Relaxed structures: amorphous Si35Y34Al31 oxynitride with 20% N

A learned potential made each cell by melting and quenching, and DFT then relaxed it at 0 K.

A cell of the glass, with its volume free (Al12N12O49Si14Y14), relaxed in r2SCAN+rVV10:
101
Lattice="10.6785 0 0 0 10.6785 0 0 0 10.6785" pbc="T T T"
Al 1.975 3.51 0.005
O 0.842 7.748 0.05
O 3.411 6.788 0.111
O 9.661 9.718 0.081
Y 9.514 3.966 0.246
O 7.452 7.814 0.245
O 5.74 5.115 0.536
O 0.683 2.556 0.821
Si 0.155 8.978 0.947
O 4.213 9.738 0.919
O 3.477 3.496 0.951
N 1.238 10.247 1.034
Y 4.827 1.22 1.078
Y 5.292 7.647 1.109
O 7.709 9.747 1.535
Y 1.956 6.557 1.704
Si 2.793 9.96 1.731
Al 4.661 4.519 1.784
O 8.209 4.398 1.859
Y 8.536 6.597 2.024
O 0.109 5.295 2.159
O 10.343 8.16 2.25
O 2.992 0.807 2.347
O 9.07 1.225 2.494
O 3.909 5.837 2.644
Si 7.827 0.162 2.688
N 2.661 8.57 2.728
Y 0.691 1.33 2.802
O 6.568 6.986 2.808
N 6.402 1.105 2.891
O 5.491 3.71 3.168
Y 7.903 3.05 3.398
Al 0.548 4.835 3.796
O 5.157 9.28 3.783
O 1.659 6.406 3.946
O 10.259 3.248 3.993
O 2.204 4.092 4.073
Si 3.618 8.785 4.112
O 10.534 10.324 4.158
Al 3.329 5.799 4.323
N 7.803 9.995 4.279
Al 6.036 0.058 4.391
Y 0.436 8.219 4.419
O 8.884 7.117 4.462
Si 5.058 3.342 4.684
Y 6.646 7.851 4.804
N 3.877 2.162 4.908
O 2.839 9.965 4.889
O 8.118 4.611 5.012
O 1.284 1.808 5.124
Si 2.436 2.942 5.212
N 3.846 7.425 5.174
Si 9.218 10.383 5.158
O 4.481 4.722 5.449
O 10.639 5.532 5.419
Si 9.033 5.85 5.474
Al 10.376 2.42 5.588
O 6.351 2.881 5.601
O 9.105 1.241 5.709
Al 3.599 0.534 5.776
N 5.388 0.138 6.137
O 9.625 9.225 6.275
O 1.589 8.366 6.486
O 2.356 3.724 6.65
Si 3.102 7.523 6.716
Al 5.784 1.737 6.859
O 8.668 5.981 7.041
O 6.509 7.892 6.969
O 10.206 3.328 7.069
Y 8.061 3.698 7.233
N 2.597 0.514 7.339
Al 3.985 4.446 7.32
Y 0.837 5.064 7.517
O 4.354 2.554 7.627
N 3.088 6.078 7.623
Si 2.063 9.609 7.634
O 7.113 1.787 7.94
Al 9.962 8.707 7.943
N 3.432 8.641 8.036
Y 5.649 9.496 8.181
O 0.008 7.078 8.383
Si 3.378 1.491 8.5
O 0.645 9.779 8.474
O 5.166 4.682 8.672
Y 7.435 6.766 8.804
O 8.469 8.812 8.872
Al 3.805 7.059 9.13
N 7.729 4.459 9.293
O 4.412 0.677 9.418
O 2.223 2.285 9.371
O 5.454 7.622 9.441
Al 7.406 1.56 9.639
Si 6.19 4.203 9.909
N 0.983 4.974 9.916
Si 0.158 6.476 9.917
Y 0.313 0.891 9.99
O 9.09 1.882 9.971
O 7.012 10.526 9.959
O 6.181 2.606 10.473
O 9.377 6.248 10.545
Si 8.024 9.33 10.575

A cell of the glass, with its volume free (Al13N12O49Si14Y13), relaxed in r2SCAN+rVV10:
101
Lattice="10.8076 0 0 0 10.8076 0 0 0 10.8076" pbc="T T T"
O 2.08 2.754 0.014
O 2.667 6.583 0.06
O 8.091 5.829 0.202
O 0.631 8.418 0.186
Y 0.133 10.626 0.225
Al 0.443 3.17 0.318
Y 7.931 3.722 0.251
Si 3.119 1.59 0.453
Al 4.267 7.328 0.488
O 6.866 10.23 0.588
Y 9.342 7.511 0.663
O 3.95 8.97 0.736
O 2.292 0.33 1.09
Y 3.224 4.557 1.149
O 10.702 1.807 1.314
O 4.172 2.317 1.424
O 0.762 4.514 1.391
O 4.781 6.08 1.572
O 8.198 1.559 1.777
O 9.565 9.658 1.804
Al 3.282 9.932 1.985
Y 6.059 1.578 2.332
O 6.611 3.937 2.277
O 7.837 7.882 2.341
Si 9.562 2.055 2.474
N 9.195 3.791 2.465
O 10.346 6.408 2.613
Si 10.597 4.793 2.708
O 4.67 10.713 2.782
Si 8.377 9.313 2.875
Y 6.321 6.383 3.016
O 3.063 4.154 3.277
O 2.242 9.47 3.31
O 7.138 10.265 3.409
Si 7.737 3.822 3.476
O 2.484 6.65 3.484
N 5.243 8.199 3.629
Y 0.729 7.978 3.733
Si 5.572 9.78 3.836
N 10.083 1.629 4.05
N 0.506 4.141 4.101
O 2.083 1.848 4.303
O 9.272 9.09 4.276
O 4.663 2.278 4.392
N 7.343 2.416 4.389
Si 3.25 3.008 4.352
O 7.733 5.155 4.417
Al 3.84 7.378 4.374
Al 1.909 5.275 4.493
Si 0.556 2.547 4.731
O 4.737 5.882 4.877
O 5.181 10.505 5.243
Al 8.752 1.731 5.354
O 0.86 6.481 5.388
Y 2.748 10.358 5.394
Al 5.938 2.383 5.582
O 3.142 8.219 5.742
N 2.935 4.085 5.78
O 0.523 9.393 5.759
Si 9.713 9.621 5.765
Si 4.419 5.032 6.236
O 9.118 0.228 6.26
N 0.7 2.428 6.44
O 5.677 3.945 6.419
Y 7.91 4.815 6.674
O 8.675 2.76 6.803
O 9.217 8.509 6.857
O 5.996 1.451 7.047
Si 1.966 3.353 7.095
O 6.184 8.928 7.142
Al 5.487 10.567 7.109
Y 0.367 7.312 7.176
N 3.635 10.398 7.477
N 4.17 5.865 7.613
O 9.843 5.477 7.653
O 7.352 6.58 7.682
Y 4.044 8.106 7.745
Al 7.698 8.289 7.771
O 3.023 2.394 7.881
Y 10.032 1.646 8.142
O 1.39 4.517 8.122
Al 2.717 0.712 8.547
O 1.911 7.911 8.672
Si 10.736 4.826 8.841
Y 5.18 2.641 8.856
O 6.398 10.51 9.042
O 1.012 0.549 9.09
O 6.656 4.659 9.159
Al 4.981 5.542 9.168
Al 7.297 6.448 9.516
N 8.063 8.207 9.623
N 10.108 3.528 9.731
O 8.942 0.556 9.844
O 0.236 6.221 9.759
N 5.457 7.287 9.849
O 3.848 1.072 9.908
O 4.276 4.235 10.056
Si 1.451 7.319 10.11
Al 6.434 8.958 10.149
Si 7.338 0.456 10.202
O 6.702 1.966 10.386

A cell of the glass, with its volume free (Al12N12O49Si14Y14), relaxed in r2SCAN+rVV10:
101
Lattice="10.8889 0 0 0 10.8889 0 0 0 10.8889" pbc="T T T"
O 7.256 10.188 0.05
O 1.531 3.044 0.189
O 8.135 5.48 0.241
Al 1.687 9.439 0.156
O 0.563 0.064 0.257
O 3.096 8.301 0.33
O 10.663 4.827 0.491
O 4.105 2.826 0.614
Si 6.592 8.775 0.587
Al 4.958 10.823 1.138
Si 0.335 3.473 1.231
O 7.915 8.108 1.185
O 3.178 0.099 1.262
N 10.109 2.201 1.266
O 5.408 9.176 1.643
Al 10.855 0.631 1.846
Y 7.843 2.523 1.867
O 3.827 5.766 1.924
N 5.848 1.161 2.126
Si 4.798 2.531 2.058
O 1.393 8.953 2.051
O 9.855 9.993 2.08
N 5.914 3.784 2.331
Y 8.264 6.357 2.442
Y 3.48 8.039 2.381
O 0.816 4.078 2.707
Si 5.075 5.128 2.83
O 10.235 7.344 2.773
Si 10.856 8.823 2.799
Al 2.833 0.607 2.904
O 9.022 4.327 2.994
O 6.153 6.289 3.142
O 1.104 0.754 3.219
N 3.636 2.195 3.303
N 8.125 1.16 3.818
Si 10.424 4.202 3.771
O 3.523 10.098 3.788
Al 6.304 0.998 3.946
Y 8.403 9.766 4.209
O 6.172 10.112 4.219
O 4.362 4.732 4.33
O 10.644 9.312 4.345
O 4.607 7.898 4.505
O 10.471 2.787 4.57
O 8.114 7.389 4.598
Si 4.728 9.486 4.722
O 10.838 5.323 4.849
Al 4.133 2.921 4.885
Y 2.237 5.183 4.996
Al 8.919 2.125 5.113
O 1.65 7.437 5.06
Y 1.027 1.374 5.401
Y 6.119 6.514 5.444
Y 10.195 7.432 5.45
N 5.621 1.902 5.591
O 7.948 3.482 5.606
N 2.589 3.061 5.951
O 4.703 9.923 6.234
O 9.816 1.193 6.344
Si 6.605 3.136 6.421
N 8.922 9.503 6.483
Si 2.065 7.443 6.641
N 5.76 4.544 6.841
O 3 6.135 6.767
Al 5.161 0.522 6.965
O 0.748 10.526 6.95
Si 9.956 10.648 7.174
O 6.58 7.621 7.275
O 0.586 7.313 7.402
O 2.79 8.682 7.383
N 3.47 0.937 7.609
Si 2.82 2.559 7.584
Al 7.525 9.093 7.626
O 7.118 2.321 7.789
Al 2.328 10.35 7.801
O 6.493 10.612 8.039
O 1.375 2.213 8.348
Si 5.058 4.453 8.387
N 3.736 3.451 8.728
O 9.712 0.057 8.784
O 8.256 8.46 9.103
Si 7.584 3.018 9.212
O 4.779 5.867 9.19
Al 0.502 6.983 9.187
O 9.839 6.161 9.274
Y 7.139 6.556 9.262
Y 3.777 7.83 9.289
N 9.146 3.568 9.397
O 6.431 4.164 9.388
O 2.408 10.133 9.521
O 2.056 6.287 9.596
Al 6.579 0.348 9.706
Y 10.63 1.862 9.716
Y 3.07 1.38 10.157
O 4.967 0.298 10.301
O 7.386 1.809 10.295
Si 9.447 4.969 10.302
O 5.837 7.954 10.311
O 0.399 8.387 10.252
Y 9.445 9.435 10.587
Y 3.117 4.739 10.695

A cell of the glass, with its volume free (Al13N13O49Si14Y14), relaxed in r2SCAN+rVV10:
103
Lattice="10.8648 0 0 0 10.8648 0 0 0 10.8648" pbc="T T T"
O 7.454 10.224 0.06
O 0.559 4.073 0.192
Y 4.412 5.955 0.217
O 10.062 9.899 0.22
O 8.583 3.727 0.288
O 5.952 7.633 0.325
Y 4.887 9.491 0.395
O 3.091 7.871 0.573
Y 9.916 5.642 0.731
O 5.909 2.057 0.835
Al 10.113 2.655 0.827
Al 6.862 3.569 0.908
Si 8.743 10.548 0.98
Al 2.072 0.766 1.122
N 0.377 7.55 1.102
O 9.032 1.237 1.43
O 5.767 4.829 1.41
N 3.88 0.431 1.558
O 0.938 2.032 1.823
Al 2.066 7.177 1.906
O 3.145 5.819 2.123
Si 5.102 1.457 2.159
O 8.533 5.845 2.443
O 8.683 9.889 2.472
N 10.099 3.721 2.604
O 1.619 10.476 2.597
O 7.477 3.266 2.746
O 4.161 8.712 2.797
Y 10.797 9.123 2.949
O 6.152 0.536 3.002
O 4.423 2.623 2.988
Al 3.302 10.247 2.996
Si 8.63 4.362 3.143
Si 0.592 2.917 3.166
Y 4.622 4.664 3.261
Y 8.094 1.062 3.541
O 5.744 6.671 3.463
O 1.532 7.685 3.527
O 1.769 3.891 3.835
Si 4.924 7.941 4.009
Y 7.73 7.052 4.226
O 0.216 1.925 4.423
O 9.41 8.269 4.619
O 8.288 4.822 4.709
O 6.01 8.969 4.703
O 3.587 10.551 4.673
O 10.743 10.27 4.95
O 4.097 7.346 5.287
Si 2.093 3.606 5.436
O 5.574 3.692 5.359
Y 2.02 6.997 5.44
Al 5.161 10.384 5.43
Y 1.708 0.376 5.741
N 3.076 2.295 5.662
Si 9.547 9.483 5.736
O 8.206 10.522 5.685
N 8.413 2.296 5.806
Al 7.309 3.807 5.796
N 5.87 1.102 6.011
Al 10.266 2.351 5.962
Si 4.735 2.431 6.123
O 0.537 3.816 6.143
O 2.83 4.942 6.095
O 7.32 6.882 6.353
Si 7.538 0.974 6.586
N 1.946 8.802 6.839
O 4.632 9.57 6.942
O 0.113 1.289 7.129
O 0.47 6.573 7.213
N 9.881 8.829 7.235
Y 5.552 7.565 7.327
O 7.154 4.217 7.488
O 4.521 2.973 7.718
Al 0.495 4.797 7.699
Si 0.54 8.265 7.664
Si 3.206 9.599 7.731
Al 3.476 4.486 7.796
Y 8.891 6.712 7.838
O 2.611 0.227 7.905
N 7.743 0.896 8.236
O 9.733 4.654 8.252
N 4.722 5.657 8.409
N 1.886 4.227 8.651
Si 6.196 4.863 8.655
O 6.884 8.742 8.759
Y 8.542 2.903 9.004
Y 0.626 0.51 9.139
O 7.124 6.13 9.147
O 3.565 8.771 9.102
Al 6.915 10.487 9.198
N 0.674 8.455 9.334
O 5.261 0.051 9.652
O 6.312 3.684 9.815
Y 4.525 2.053 9.862
O 10.191 1.911 10.056
Al 7.305 7.638 10.126
Si 1.91 3.615 10.231
N 9.097 7.361 10.236
Al 2.196 8.741 10.24
O 2.113 1.937 10.333
Si 10.429 8.301 10.642
O 3.427 3.977 10.737
O 1.901 10.362 10.763

A cell of the glass, with its volume free (Al12N12O49Si14Y14), relaxed in r2SCAN+rVV10:
101
Lattice="10.8839 0 0 0 10.8839 0 0 0 10.8839" pbc="T T T"
Y 3.136 0.338 0.116
Al 9.754 1.547 0.055
O 0.299 2.645 0.102
N 5.704 8.469 0.118
O 3.658 6.677 0.234
Al 6.83 3.965 0.253
Si 4.039 8.314 0.35
Si 6.376 10.122 0.373
Y 9.884 4.63 0.462
O 5.554 3.011 0.913
Si 2.383 5.69 0.896
Si 9.167 9.601 0.896
N 5.191 0.292 1.08
Y 7.035 6.877 1.155
Al 0.149 7.61 1.385
N 7.708 10.168 1.478
O 7.823 4.597 1.578
O 9.522 1.788 1.793
O 9.534 6.575 1.791
O 3.5 8.899 1.754
Si 5.548 1.747 1.916
O 2.828 4.456 1.897
O 2.096 0.528 1.974
N 1.69 6.851 1.98
O 10.307 9.119 2.007
Y 0.87 2.28 2.543
O 10.62 4.205 2.491
O 6.906 1.804 2.845
O 5.247 7.121 2.8
Al 3.356 7.441 2.942
O 4.355 1.889 3.052
Y 8.61 3.28 3.207
O 7.847 7.79 3.332
Si 9.091 6.714 3.411
Y 3.677 10.579 3.38
Y 7.638 10.764 3.561
Y 1.087 5.384 3.735
Y 4.017 3.96 3.813
Al 6.175 8.055 3.943
O 5.763 9.759 3.93
O 10.5 7.197 4.024
O 3.259 6.058 4.094
O 8.504 5.396 4.179
O 2.82 8.614 4.193
O 10.423 2.253 4.327
Y 0.624 9.176 4.276
O 1.979 3.404 4.416
O 9.693 10.532 4.595
O 1.887 0.125 4.993
Si 9.868 1.111 5.272
O 8.259 1.62 5.372
O 6.368 7.62 5.639
N 6.139 3.46 5.657
N 1.087 5.5 6.033
O 3.657 4.429 6.071
Y 3.027 7.021 6.1
O 0.894 8.141 6.176
Al 1.936 3.825 6.306
Y 7.693 5.66 6.319
Si 7.31 2.532 6.439
Si 1.666 0.603 6.529
O 9.401 6.796 6.506
O 10.826 0.909 6.6
Si 0.103 6.748 6.564
O 2.484 2.021 6.801
Si 5.052 4.088 6.849
Si 5.993 8.526 6.979
O 6.619 10.039 7
O 8.423 3.603 7.175
O 5.74 5.474 7.343
N 4.383 8.419 7.374
N 7.057 1.633 7.832
N 1.856 10.492 7.874
O 4.653 3.263 8.159
O 1.382 3.884 8.161
O 3.095 6.203 8.203
O 6.873 7.734 8.187
Si 6.249 0.221 8.292
Al 3.632 1.882 8.278
O 0.356 6.743 8.274
Al 3.496 9.723 8.292
N 4.561 0.343 8.515
O 9.455 8.61 8.599
Y 10.625 10.485 8.596
Al 8.405 2.543 8.67
Al 1.619 5.568 8.733
O 9.762 1.543 9.093
Y 5.015 6.575 9.076
Al 7.784 8.776 9.286
Si 10.14 7.308 9.407
N 7.035 10.408 9.654
O 2.716 2.081 9.79
O 9.264 6.023 9.774
Al 1.49 3.298 9.869
O 3.238 9.154 10.05
O 8.228 3.159 10.314
N 1.455 5.067 10.503
O 6.277 5.492 10.507
O 0.242 7.882 10.549
O 10.017 10.63 10.806
O 8.53 8.315 10.879

A cell of the glass, with its volume free (Al13N12O49Si14Y13), relaxed in r2SCAN+rVV10:
101
Lattice="10.7451 0 0 0 10.7451 0 0 0 10.7451" pbc="T T T"
N 0.319 4.314 0.23
O 9.072 2.296 0.414
O 6.257 3.52 0.352
O 10.72 7.125 0.631
O 2.857 8.674 0.642
Y 5.025 9.867 0.696
Al 1.196 5.858 1.01
N 2.829 3.222 1.093
Si 9.66 3.704 1.06
O 10.043 9.586 1.119
O 8.118 7.833 1.196
N 8.347 4.79 1.324
N 2.992 6.365 1.619
Si 9.718 8.022 1.613
O 4.677 1.135 1.72
Si 6.981 3.833 1.799
O 1.923 0.285 1.868
Al 2.995 1.665 2.042
Si 2.993 7.993 2.164
Y 9.096 0.98 2.252
O 7.363 10.41 2.463
O 7.332 2.487 2.644
O 10.085 3.16 2.589
O 5.864 4.686 2.678
O 4.385 8.688 2.68
Y 3.632 4.657 2.885
O 0.702 5.571 2.881
Y 7.556 6.734 3.159
N 9.754 7.545 3.21
N 1.724 8.297 3.242
Al 1.534 10.157 3.347
O 3.314 2.5 3.619
O 10.581 10.588 3.577
Y 5.535 1.789 3.69
Al 10.005 4.561 3.689
Si 0.557 7.103 3.656
Si 7.217 10.006 4.041
O 8.449 5.114 4.35
O 7.221 8.463 4.388
O 2.682 0.094 4.486
O 5.797 10.619 4.553
N 8.356 0.371 4.878
O 2.934 5.307 4.992
Y 4.271 9.079 5.019
O 4.923 6.987 5.057
Si 9.999 10.552 5.107
Al 2.818 1.705 5.191
O 0.027 4.031 5.153
O 0.602 6.584 5.224
O 6.695 2.51 5.736
O 10.056 9.133 5.775
O 0.094 0.913 5.86
O 4.422 1.764 5.862
Al 1.48 4.78 5.87
Si 4.216 5.848 5.934
Si 7.913 1.475 6.128
O 2.493 8.703 6.149
Al 0.033 2.596 6.217
N 1.976 2.922 6.249
N 5.221 4.512 6.188
Al 10.457 7.605 6.344
Y 7.701 4.697 6.412
O 8.983 2.651 6.458
Si 5.25 2.907 6.644
O 9.005 6.708 6.836
O 4.977 9.962 7.447
N 3.503 6.578 7.468
Si 2.296 7.953 7.525
O 7.613 0.799 7.568
O 1.27 5.112 7.586
O 0.695 7.601 7.799
O 2.41 0.851 7.868
Si 1.919 2.386 7.88
N 6.612 6.285 7.927
Si 7.906 7.315 7.911
O 7.639 8.898 7.907
O 0.274 2.524 8.015
O 5.456 2.641 8.213
Al 6.533 10.261 8.162
Al 3.564 10.415 8.382
Al 5.021 6.776 8.592
O 8.694 4.299 8.7
Al 2.775 5.154 8.691
O 2.594 8.975 8.771
Y 9.337 1.793 9.037
Y 10.536 5.797 9.066
N 2.556 3.339 9.163
O 8.698 7.085 9.355
O 9.995 10.518 9.381
O 4.388 5.458 9.678
Y 7.214 5.168 9.925
O 6.68 10.397 9.939
O 3.866 0.314 10.004
O 1.961 6.19 9.96
O 4.948 7.87 10.013
Y 8.5 9.208 10.142
Y 4.533 2.485 10.215
O 0.894 1.678 10.493
Y 1.216 10.277 10.498
Al 3.488 6.964 10.642
Si 1.61 3.123 10.658
